Relaxed structures from a DFT study of N at the coincidence interface of Rh(111) with β-Si3N4(0001)

They can include metastable forms and reference structures, such as a clean host or a free molecule. Learned potentials proposed many of the starting structures, and made any amorphous part.

A slab (N96Rh125Si72), relaxed in r2SCAN with the first 67 atoms held:
293
Lattice="13.4368 0 0 -6.7184 11.6366 0 0 0 34" pbc="T T F"
N 11.208 1.063 15.329
N 2.041 1.396 15.323
N 6.912 1.42 15.329
N 4.489 4.951 15.323
N 0.187 5.293 15.323
N 8.804 5.268 15.328
N -2.246 8.872 15.328
N 6.876 9.137 15.328
N 2.033 9.157 15.329
Si 5.164 1.599 15.392
Si -1.199 2.487 15.392
Si 9.484 3.669 15.429
Si -1.53 5.523 15.445
Si 5.546 6.323 15.445
Si 2.751 7.554 15.392
Si 5.152 9.348 15.429
Si -1.201 10.26 15.429
Si -4.018 11.432 15.445
N -2.229 3.907 15.501
N 4.496 7.736 15.501
N -2.269 11.634 15.501
N 2.239 3.88 16.629
N 8.957 0.001 16.717
Si 1.521 2.249 16.732
N -0.155 2.424 16.71
N 4.697 2.535 16.71
Si 4.01 4.074 16.732
Si 1.185 5.317 16.732
N 2.175 6.682 16.71
N -4.48 7.759 16.713
Si 10.708 0.245 16.761
Si 7.87 1.396 16.761
N 9.006 2.753 16.848
Si 8.342 6.039 16.802
N 6.59 6.101 16.846
N -1.86 6.539 16.846
Si -2.683 8.087 16.802
Si 7.775 9.151 16.802
Si 1.574 9.999 16.761
N 4.597 10.22 16.848
N -0.169 10.304 16.848
N -4.733 10.638 16.846
Rh 6.217 4.757 18.527
Rh -0.51 6.887 18.527
Rh -5.709 11.633 18.527
Rh 10.272 2.327 18.563
Rh 8.904 4.658 18.646
Rh -1.767 9.263 18.646
Rh 3.595 9.336 18.563
Rh 6.298 9.356 18.646
Rh -0.433 11.614 18.563
Rh -0.466 2.344 18.696
Rh 4.921 2.306 18.696
Rh 2.261 6.99 18.696
Rh 3.647 0.03 18.823
Rh 8.957 0.001 18.842
Rh 11.728 0.05 18.779
Rh 7.529 2.376 18.779
Rh -1.799 4.586 18.823
Rh -3.114 6.835 18.813
Rh 4.869 7.025 18.823
Rh 7.474 7.038 18.813
Rh 0.896 9.214 18.779
Rh -4.362 9.404 18.813
Rh 2.267 2.317 18.878
Rh 0.871 4.637 18.878
Rh 3.578 4.686 18.878
N -2.334 11.549 6.439
N 7.88 2.255 6.472
N 11.027 3.753 6.496
N 4.486 7.764 6.5
Si 4.194 1.722 6.615
N 11.301 0.899 6.678
N 4.423 4.976 6.724
N -2.302 8.805 6.737
N 2.019 9.175 6.682
N 6.939 9.169 6.716
N 2.37 1.391 6.826
Si 9.053 3.518 6.845
N 8.596 5.107 6.78
N 0.068 5.204 6.752
Si 11.93 2.358 6.91
Si 2.787 7.792 6.928
Si -1.449 10.15 6.939
Si -1.535 5.162 6.973
Si 5.316 6.285 6.955
Si 5.353 9.206 6.953
Si -3.963 11.397 6.954
Si 8.122 1.522 8.03
Si 1.135 5.3 8.038
Si 1.529 10.041 8.038
Si 10.731 0.151 8.053
Si 1.538 2.308 8.117
N -0.222 2.432 8.111
N 4.61 2.465 8.12
N 2.215 3.898 8.072
Si 3.962 4.131 8.097
Si 8.252 6.06 8.085
N 2.248 6.706 8.132
N 8.935 7.692 8.1
Si -2.764 7.892 8.079
Si 7.872 9.066 8.111
N -0.242 10.302 8.126
N 2.254 11.622 8.059
N -2.108 6.255 8.185
N 6.477 6.392 8.199
N 4.654 10.137 8.191
N -4.544 10.53 8.241
N 9.239 2.771 8.418
N 6.976 1.487 9.473
Si 5.232 1.613 9.514
N -2.265 11.632 9.515
N 11.27 0.963 9.582
N 1.964 1.417 9.594
Si -1.175 2.412 9.616
N 4.497 4.891 9.604
N 8.713 5.287 9.64
N 0.261 5.37 9.592
Si -1.479 5.506 9.648
Si 2.68 7.578 9.609
N 4.446 7.741 9.582
N -2.217 8.744 9.582
N 1.942 9.172 9.566
N 6.927 9.165 9.624
Si -1.222 10.197 9.606
Si 9.541 3.744 9.724
N -2.139 3.891 9.655
Si 5.504 6.326 9.653
Si 5.182 9.342 9.657
Si -4.018 11.463 9.658
N 8.953 0.012 11.002
Si 10.704 0.185 11.016
Si 7.931 1.451 10.967
Si 1.532 2.272 11.044
N 4.731 2.439 10.995
N 2.249 3.872 11.039
Si 4 4.043 11.023
Si 1.214 5.298 11.025
Si 8.25 6.152 11.049
Si -2.731 7.945 11.035
Si 7.912 9.163 11.049
Si 1.519 10.045 11.003
N -0.239 10.222 11.04
N -0.209 2.431 11.059
N 8.979 2.858 11.12
N 6.493 6.332 11.08
N -1.997 6.35 11.08
N 2.23 6.73 11.051
N -4.477 7.762 11.061
N 4.688 10.202 11.078
N -4.5 10.605 11.079
N 6.948 1.445 12.437
N 11.217 1.02 12.472
N 2.009 1.408 12.483
Si 5.197 1.605 12.457
Si -1.204 2.46 12.493
Si 9.451 3.695 12.546
N -2.237 3.885 12.548
N 4.509 4.889 12.473
N 0.227 5.317 12.474
N 8.724 5.298 12.503
Si -1.525 5.493 12.523
Si 5.519 6.331 12.524
Si 2.727 7.576 12.488
N 4.478 7.752 12.528
N -2.224 8.793 12.481
N 1.988 9.178 12.46
N 6.933 9.198 12.495
Si 5.182 9.359 12.521
Si -1.205 10.222 12.5
Si -3.989 11.443 12.526
N -2.244 11.635 12.503
N 8.954 0.001 13.935
Si 10.703 0.186 13.906
Si 7.917 1.423 13.892
Si 1.524 2.27 13.91
N -0.225 2.449 13.927
N 4.715 2.449 13.91
N 2.243 3.879 13.935
Si 3.999 4.056 13.905
Si 1.205 5.305 13.906
Si 8.257 6.152 13.93
N 2.233 6.733 13.924
Si -2.73 7.961 13.921
Si 7.911 9.172 13.927
Si 1.521 10.032 13.902
N 8.956 2.839 13.978
N 6.507 6.322 13.971
N -2.003 6.362 13.969
N -4.478 7.763 13.96
N -0.227 10.224 13.952
N 4.692 10.212 13.964
N -4.5 10.599 13.97
Rh 0.89 1.524 20.922
Rh 6.286 1.527 20.851
Rh 11.619 1.544 20.85
Rh 4.947 3.885 20.922
Rh 0.877 6.217 20.921
Rh 8.921 6.185 20.913
Rh -3.104 8.508 20.913
Rh 2.249 8.555 20.85
Rh 4.916 8.554 20.949
Rh 7.617 8.569 20.912
Rh 3.631 1.54 20.979
Rh 8.953 1.556 20.958
Rh -0.479 3.837 20.979
Rh 2.239 3.872 21.032
Rh 7.598 3.891 20.963
Rh 10.287 3.852 20.952
Rh -1.786 6.183 20.962
Rh 3.564 6.249 20.979
Rh 6.25 6.205 20.963
Rh -0.454 8.508 20.964
Rh 0.889 10.849 20.957
Rh -4.467 10.873 20.963
Rh -1.767 10.855 20.953
Rh 3.593 10.857 20.96
Rh 6.292 10.863 20.966
Rh -0.44 0.771 23.134
Rh 2.244 0.773 23.149
Rh 4.942 0.772 23.141
Rh 7.616 0.775 23.128
Rh 10.303 0.767 23.128
Rh 6.266 3.104 23.134
Rh 8.947 3.104 23.144
Rh 11.637 3.083 23.143
Rh -0.449 5.419 23.149
Rh 4.921 5.428 23.149
Rh 10.289 5.416 23.13
Rh 0.89 7.746 23.134
Rh 3.574 7.767 23.14
Rh 6.268 7.768 23.129
Rh 8.957 7.752 23.093
Rh -3.122 10.074 23.131
Rh -0.45 10.068 23.144
Rh 2.234 10.079 23.129
Rh 4.938 10.086 23.145
Rh 0.887 3.099 23.166
Rh 3.585 3.09 23.167
Rh 2.244 5.433 23.165
Rh 7.595 5.434 23.152
Rh -1.791 7.733 23.152
Rh -5.806 10.091 23.155
Rh -0.458 2.318 25.312
Rh 2.241 2.321 25.339
Rh 4.934 2.315 25.312
Rh 7.611 2.316 25.323
Rh 10.294 2.318 25.305
Rh -1.798 4.643 25.324
Rh 0.894 4.646 25.338
Rh 3.58 4.65 25.337
Rh 6.268 4.643 25.323
Rh 8.954 4.648 25.319
Rh -3.144 6.972 25.298
Rh -0.443 6.977 25.323
Rh 2.241 6.987 25.311
Rh 4.925 6.983 25.323
Rh 7.614 6.986 25.297
Rh -4.472 9.298 25.3
Rh -1.789 9.3 25.32
Rh 0.9 9.304 25.324
Rh 3.584 9.31 25.304
Rh 6.272 9.305 25.32
Rh -5.828 11.635 25.324
Rh -3.129 11.627 25.324
Rh -0.443 11.628 25.304
Rh 2.239 11.63 25.312
Rh 4.924 11.635 25.324
Rh 0.895 1.548 27.476
Rh 3.587 1.544 27.479
Rh 6.271 1.544 27.472
Rh 8.955 1.545 27.47
Rh 11.64 1.551 27.471
Rh -0.455 3.874 27.481
Rh 2.239 3.876 27.492
Rh 4.927 3.875 27.475
Rh 7.612 3.878 27.477
Rh 10.299 3.877 27.475
Rh -1.791 6.205 27.46
Rh 0.896 6.205 27.474
Rh 3.584 6.209 27.479
Rh 6.272 6.202 27.46
Rh 8.956 6.206 27.46
Rh -3.138 8.528 27.462
Rh -0.448 8.528 27.479
Rh 2.243 8.533 27.471
Rh 4.927 8.532 27.475
Rh 7.617 8.529 27.463
Rh -4.482 10.858 27.462
Rh -1.791 10.856 27.476
Rh 0.899 10.858 27.471
Rh 3.581 10.862 27.472
Rh 6.271 10.859 27.478
